Relaxed structures: amorphous Y oxynitride with 7% N

A learned potential made each cell by melting and quenching, and DFT then relaxed it at 0 K.

A cell of the glass, with its volume free (N4O54Y40), relaxed in r2SCAN+rVV10:
98
Lattice="11.4262 0 0 0 11.4262 0 0 0 11.4262" pbc="T T T"
Y 4.891 1.359 0.086
Y 5.796 9.66 0.057
Y 2.424 10.221 0.075
O 6.623 2.67 0.413
Y 10.51 3.74 0.4
N 10.07 1.441 0.518
O 5.573 5.419 0.483
O 1.055 0.319 0.741
Y 3.315 4.997 0.723
Y 7.407 6.765 0.796
Y 11.086 7.367 0.773
Y 8.075 1.283 1.237
O 4.045 3.054 1.343
O 3.953 8.995 1.309
O 3.555 0.275 1.352
O 1.146 3.57 1.375
O 6.259 11.365 1.385
O 1.691 6.482 1.581
O 10.432 5.47 2.096
O 6.676 8.563 2.105
Y 10.947 11.34 2.224
Y 2.336 1.837 2.271
Y 6.096 3.895 2.253
O 10.106 9.074 2.493
O 8.255 3.072 2.681
Y 2.824 7.837 2.811
Y 4.802 10.619 2.849
O 7.25 5.789 2.912
Y 0.93 4.913 3.031
O 8.893 0.31 3.111
O 4.12 5.86 3.094
O 1.379 9.485 3.17
Y 8.137 9.72 3.453
O 3.52 0.546 3.895
O 0.695 0.898 3.853
Y 9.114 4.856 3.863
Y 5.809 7.156 3.85
O 5.817 2.605 3.957
O 2.437 3.37 3.992
Y 11.199 8.467 4.346
O 4.13 8.915 4.448
Y 7.78 1.79 4.503
O 6.335 11.194 4.476
O 1.687 6.684 4.65
O 11.185 4.145 4.788
Y 1.973 10.876 4.853
O 7.161 8.392 4.997
Y 3.564 4.833 5.133
O 10.022 6.751 5.085
O 9.623 9.639 5.305
Y 4.651 1.5 5.432
N 8.232 3.759 5.608
Y 1.149 2.536 5.673
O 5.062 6.364 5.908
O 1.053 9.36 6.222
Y 5.859 9.803 6.176
Y 0.269 5.749 6.276
O 4.793 3.472 6.399
Y 2.841 7.873 6.419
O 2.673 0.908 6.489
Y 8.672 7.846 6.502
O 8.306 0.976 6.812
Y 6.607 4.667 6.805
Y 10.052 11.169 6.842
O 11.032 1.604 6.867
N 2.007 4.299 6.92
O 5.392 0.322 7.166
Y 9.453 3.084 7.304
N 4.22 9.014 7.635
O 7.313 9.195 7.746
O 7.646 6.377 7.811
O 10.427 5.01 7.897
O 1.362 7.044 7.883
O 9.935 8.096 8.323
Y 3.543 11.06 8.309
Y 3.773 3.673 8.351
O 7.582 3.236 8.497
Y 5.743 7.418 8.461
Y 6.867 1.077 8.556
O 5.289 5.223 8.681
Y 0.536 8.92 8.814
O 10.239 10.74 8.973
Y 0.936 4.848 9.169
O 5.04 2.197 9.439
Y 9.323 6.191 9.423
O 1.65 10.832 9.382
Y 8.542 9.414 9.634
O 11.358 3.01 9.85
O 2.837 4.536 10.129
O 7.286 11.12 10.245
Y 11.381 0.88 10.251
Y 6.493 4.14 10.257
O 6.592 7.975 10.377
O 4.323 10.819 10.352
O 11.111 5.762 10.671
O 8.327 5.046 11.017
O 0.843 8.686 10.957
O 9.157 7.821 11.135

A cell of the glass, with its volume free (N4O54Y40), relaxed in r2SCAN+rVV10:
98
Lattice="11.3935 0 0 0 11.3935 0 0 0 11.3935" pbc="T T T"
O 4.002 3.132 0.018
Y 5.493 7.301 0.344
Y 7.849 4.725 0.529
Y 2.938 10.348 0.521
O 9.324 2.953 0.63
O 3.522 6.002 0.555
Y 8.446 9.65 0.85
Y 2.292 1.942 0.871
Y 10.835 4.547 0.943
Y 5.718 1.331 1.109
N 3.992 8.725 1.449
O 0.636 6.33 1.49
O 10.451 8.893 1.588
O 0.96 0.256 1.664
Y 10.324 1.358 1.656
N 6.216 5.546 1.776
O 6.928 8.372 1.849
Y 4.341 4.419 1.89
N 7.166 11.274 1.904
O 3.888 0.39 1.98
Y 2.525 7.249 2.155
O 9.186 5.389 2.507
O 2.788 2.97 2.668
Y 5.459 9.733 2.74
O 11.136 3.245 2.863
O 5.535 2.628 3.004
Y 10.563 7.138 3.105
Y 0.156 10.27 3.11
Y 7.138 6.819 3.339
O 9.833 0.273 3.47
O 3.178 5.646 3.455
O 1.097 8.31 3.77
Y 3.875 1.379 4.046
Y 7.729 0.483 4.123
Y 1.533 4.058 4.055
O 8.847 8.003 4.087
Y 9.564 4.08 4.27
O 5.451 8.019 4.352
O 5.404 11.052 4.559
Y 6.175 3.821 4.853
O 10.787 5.865 4.978
O 1.03 10.975 4.974
O 7.949 2.52 5.09
O 2.172 2.319 5.172
O 7.847 5.334 5.19
Y 3.544 6.607 5.478
O 4.949 2.317 5.792
O 2.157 4.939 5.941
Y 0.422 1.311 6.105
O 10.698 3.268 6.115
Y 9.001 7.133 6.067
Y 5.819 9.367 6.085
O 5.039 5.212 6.214
Y 0.913 9.175 6.164
O 7.634 10.929 6.158
O 10.279 8.828 6.609
O 1.784 7.354 6.863
O 4.362 7.958 7.025
Y 3.242 3.361 7.051
Y 6.23 1.139 7.239
Y 0.515 5.61 7.272
Y 8.944 3.747 7.402
O 7.362 8.116 7.502
O 1.855 1.596 7.674
Y 9 10.211 7.74
O 5 10.701 7.695
O 9.589 5.823 7.779
O 10.649 0.286 8.035
Y 5.546 6.495 8.107
O 1.776 9.989 8.103
O 7.201 2.811 8.295
O 4.524 2.048 8.464
O 1.489 4.067 8.477
Y 3.227 0.295 8.709
O 4.085 4.988 8.83
Y 2.64 8.112 8.81
O 7.508 11.371 9.027
O 9.873 2.963 9.115
Y 0.509 2.366 9.27
Y 8.561 7.058 9.519
O 1.228 6.582 9.551
Y 5.928 9.885 9.569
Y 5.527 3.529 9.687
O 4.691 7.963 9.686
O 10.02 8.883 9.687
Y 0.097 10.57 9.842
O 6.765 5.625 9.917
Y 8.504 1.677 10.151
Y 2.47 4.944 10.312
O 1.718 0.706 10.364
O 7.291 8.6 10.649
O 4.521 11.158 10.62
O 1.529 9.11 10.767
N 9.614 6.042 11.116
Y 11.286 7.577 11.113
O 9.873 0.19 11.184
O 6.841 2.707 11.205
O 1.016 3.413 11.239

A cell of the glass, with its volume free (N4O54Y40), relaxed in r2SCAN+rVV10:
98
Lattice="11.4172 0 0 0 11.4172 0 0 0 11.4172" pbc="T T T"
Y 2.592 0.047 0.052
O 6.678 0.822 0.07
Y 9.409 6.32 0.092
N 2.257 7.225 0.154
Y 0.401 8.597 0.296
O 4.799 8.047 0.395
O 6.058 4.946 0.454
Y 5.719 2.76 0.617
O 0.331 3.482 0.579
Y 4.063 5.839 0.727
O 4.075 1.499 1.011
O 10.11 9.933 0.997
O 9.341 1.229 1.101
O 7.263 9.881 1.26
O 9.055 4.521 1.355
Y 2.366 2.999 1.501
O 11.073 6.74 1.456
O 7.991 7.218 1.581
O 3.738 10.447 1.693
O 1.53 0.906 1.813
Y 5.727 11.23 1.802
Y 3.361 8.403 2.061
Y 10.874 0.337 2.32
O 1.729 5.07 2.39
Y 7.222 5.244 2.385
O 1.296 9.233 2.354
O 6.888 2.944 2.57
Y 10.936 4.465 2.618
O 4.148 3.794 2.719
Y 8.662 9.148 2.731
O 4.494 6.673 2.9
O 10.461 2.465 3.444
Y 0.339 7.434 3.428
Y 2.468 11.09 3.537
O 9.227 11.101 3.632
O 6.299 0.472 3.83
Y 8.355 1.67 3.921
Y 5.239 2.423 4.02
Y 3.074 5.239 4.086
O 3.711 9.221 4.204
N 10.438 5.757 4.34
O 10.284 8.674 4.314
O 0.539 0.19 4.397
O 7.027 5.89 4.447
O 7.493 8.712 4.569
O 3.747 0.965 4.692
Y 5.605 7.726 4.696
O 1.662 3.856 5.135
O 1.758 6.874 5.058
Y 8.958 7.15 5.345
Y 0.184 2.167 5.42
O 6.838 2.791 5.536
Y 10.386 10.538 5.558
O 9.5 1.218 5.863
O 4.383 6.24 5.877
Y 5.266 11.342 6.005
Y 0.286 5.334 6.062
Y 2.834 8.495 6.106
Y 6.439 4.873 6.346
O 5.11 9.22 6.598
O 1.21 9.812 6.742
O 10.581 3.663 7.046
O 7.539 6.806 7.016
O 10.558 6.84 7.123
O 0.794 1.292 7.336
O 9.574 9.434 7.309
O 6.927 0.186 7.432
Y 8.322 2.027 7.472
Y 7.427 9.151 7.707
O 4.089 0.861 7.796
O 4.832 4.236 7.792
Y 3.351 5.766 7.841
O 7.692 4.115 8.031
O 2.29 7.674 8.125
Y 0.02 8.503 8.258
Y 2.131 11.308 8.256
Y 9.192 5.676 8.409
O 1.807 4.397 8.694
Y 0.134 2.739 8.776
Y 3.6 2.811 9.055
Y 5.762 0.224 9.438
O 9.527 1.764 9.443
Y 6.216 4.98 9.595
O 4.497 6.393 9.591
N 7.182 9.854 9.749
O 1.96 1.494 9.864
O 5.599 2.654 9.862
O 10.412 4.633 10.003
N 7.822 6.5 9.972
Y 3.408 8.345 10.013
O 1.29 9.857 10.014
O 3.934 10.554 9.967
O 10.946 7.34 10.09
Y 1.071 5.365 10.802
O 3.145 4.087 11.171
Y 6.818 8.165 11.212
Y 8.557 11.067 11.184
Y 9.692 2.956 11.365

A cell of the glass, with its volume free (N4O54Y40), relaxed in r2SCAN+rVV10:
98
Lattice="11.3586 0 0 0 11.3586 0 0 0 11.3586" pbc="T T T"
O 5.678 9.869 0.216
Y 11.018 4.968 0.297
O 9.11 9.254 0.288
O 0.922 6.993 0.376
O 4.041 7.115 0.434
O 1.826 4.445 0.534
O 0.427 9.997 0.516
Y 8.045 2.707 0.691
Y 5.699 5.36 0.695
O 9.533 6.54 0.69
Y 3.902 0.185 0.835
O 2.017 1.241 1.203
O 4.605 2.086 1.368
O 9.686 3.805 1.59
Y 10.699 8.324 1.636
Y 8.145 10.783 1.61
O 6.996 4.118 1.943
Y 0.334 0.243 2.04
Y 2.678 3.172 2.026
Y 2.477 6.46 1.996
Y 5.393 8.537 1.99
O 6.569 6.722 2.303
O 4.285 4.746 2.439
Y 8.574 5.72 2.503
O 7.427 1.444 2.57
O 4.159 10.36 2.788
O 9.899 10.332 2.882
O 1.161 7.991 3.015
Y 5.615 2.843 3.123
O 1.127 5.097 3.095
O 6.984 9.642 3.085
O 10.816 1.825 3.444
O 9.766 7.366 3.433
O 3.973 7.596 3.422
Y 8.8 2.703 3.812
O 1.415 11.131 3.859
Y 2.569 9.21 4.141
O 2.696 2.894 4.268
Y 5.443 6.042 4.273
O 9.74 4.665 4.38
Y 0.459 3.559 4.47
Y 8.562 8.885 4.495
Y 5.671 10.74 4.525
Y 0.232 6.666 4.613
O 6.849 4.044 4.652
O 5.2 1.461 4.868
Y 10.988 0.373 5.155
Y 2.831 0.941 5.281
N 7.125 7.179 5.328
O 8.806 1.501 5.572
O 3.811 5.681 5.717
O 3.935 10.121 5.776
O 1.572 8.083 5.897
O 9.942 10.007 5.939
O 7.17 10.06 5.905
O 0.886 2.084 6.106
O 0.79 4.946 6.108
Y 8.518 5.672 6.05
Y 6.5 2.623 6.415
O 10.309 7.064 6.379
O 1.27 10.941 6.598
Y 2.829 4.008 6.673
Y 3.331 7.271 7.049
Y 0.065 9.115 7.228
Y 8.449 11.311 7.161
O 3.384 1.323 7.37
O 7.95 4.019 7.418
Y 6.929 8.337 7.36
O 5.008 3.778 7.486
Y 11.271 5.816 7.986
Y 3.611 10.571 8.028
Y 1.021 1.255 8.158
O 2.134 5.911 8.202
O 8.143 6.627 8.182
O 5.231 6.982 8.152
N 6.895 1.366 8.269
O 10.172 1.036 8.384
O 5.525 9.692 8.5
Y 6.467 5.206 8.786
N 8.412 9.697 8.849
Y 8.796 2.739 8.95
O 2.363 3.159 8.879
O 3.015 8.618 8.975
Y 4.531 2.353 9.103
O 11.061 7.782 9.123
O 0.804 10.517 9.127
O 10.624 4.401 9.551
Y 6.688 11.067 9.821
O 4.239 0.362 9.979
Y 2.707 4.951 10.043
Y 4.977 8.156 10.048
Y 8.74 7.614 10.13
Y 10.033 10.728 10.131
O 4.724 4.379 10.248
O 7.493 3.876 10.329
Y 1.303 8.656 10.332
O 6.661 6.816 10.567
N 8.524 0.752 11.064

A cell of the glass, with its volume free (N4O54Y40), relaxed in r2SCAN+rVV10:
98
Lattice="11.3976 0 0 0 11.3976 0 0 0 11.3976" pbc="T T T"
O 2.819 8.559 0.037
O 9.304 5.341 0.139
O 0.812 5.9 0.054
Y 9.415 9.605 0.233
O 2.468 0.497 0.384
O 0.851 2.973 0.448
Y 4.426 6.984 0.385
O 3.829 3.218 0.521
O 6.202 5.408 0.719
O 7.522 8.628 0.814
O 5.363 11.272 0.877
O 8.957 2.156 1.075
Y 7.933 4.06 1.323
Y 11.023 4.622 1.523
Y 1.294 7.576 1.469
O 10.829 8.698 1.585
Y 3.387 10.225 1.623
Y 7.039 1.037 1.799
O 4.935 8.573 1.933
O 8.558 10.781 2.041
Y 10.261 0.755 2.136
Y 2.242 2.137 2.119
O 3.233 6.11 2.114
Y 4.813 4.362 2.276
Y 6.85 9.36 2.834
O 6.548 2.932 2.858
O 9.256 4.331 2.977
O 0.723 3.504 3.066
O 0.224 6.33 3.072
N 2.137 8.984 3.139
O 3.421 0.387 3.2
O 0.724 0.918 3.215
O 6.582 0.002 3.752
N 3.636 3.353 3.826
Y 3.908 7.627 3.77
Y 10.732 8.395 3.81
Y 1.876 5.037 4.013
O 5.595 5.827 3.982
O 9.306 1.398 4.145
O 8.427 8.653 4.345
Y 4.967 1.43 4.352
Y 1.79 10.797 4.426
Y 8.126 3.308 4.558
Y 11.328 2.405 4.841
O 5.446 8.76 4.794
O 10.996 10.271 4.804
Y 8.674 10.887 5.194
O 3.225 6.231 5.415
Y 6.889 7.11 5.415
Y 4.715 4.534 5.528
O 8.233 5.417 5.5
Y 10.383 5.637 5.684
O 6.274 2.799 5.829
N 0.863 4.566 5.903
O 0.066 7.602 5.897
O 9.71 3.317 6.182
O 4.401 0.645 6.286
O 0.987 1.506 6.447
O 2.417 10.171 6.481
Y 4.854 9.784 6.751
O 7.009 10.941 6.847
O 5.998 5.534 6.891
Y 1.787 6.591 7.096
Y 0.262 9.67 7.099
O 9.625 10.269 7.115
O 6.579 8.235 7.367
Y 6.084 1.411 7.61
Y 8.019 4.505 7.616
Y 2.645 0.883 7.674
Y 0.185 3.405 7.827
O 3.595 7.98 7.829
O 9.985 5.471 7.933
Y 8.112 9.513 8.267
Y 5.279 6.775 8.48
O 0.803 8.067 8.618
O 7.462 2.703 8.746
O 1.201 5.214 8.764
O 4.626 2.443 8.912
O 1.252 10.951 8.888
O 1.906 2.464 9.137
N 4.507 10.791 9.187
O 10.445 2.267 9.345
O 7.049 5.495 9.346
Y 2.639 9.305 9.35
Y 10.941 6.511 9.631
O 9.23 8.112 9.861
O 4.074 5.535 10.046
Y 5.734 3.925 10.128
O 7.875 10.84 10.055
Y 8.69 1.572 10.268
O 5.788 7.85 10.297
Y 0.665 1.14 10.42
Y 2.204 4.275 10.497
Y 6.019 9.919 10.734
Y 4.277 1.249 10.764
Y 7.745 6.806 10.956
O 10.401 0.131 11.391
O 6.584 2.336 11.37
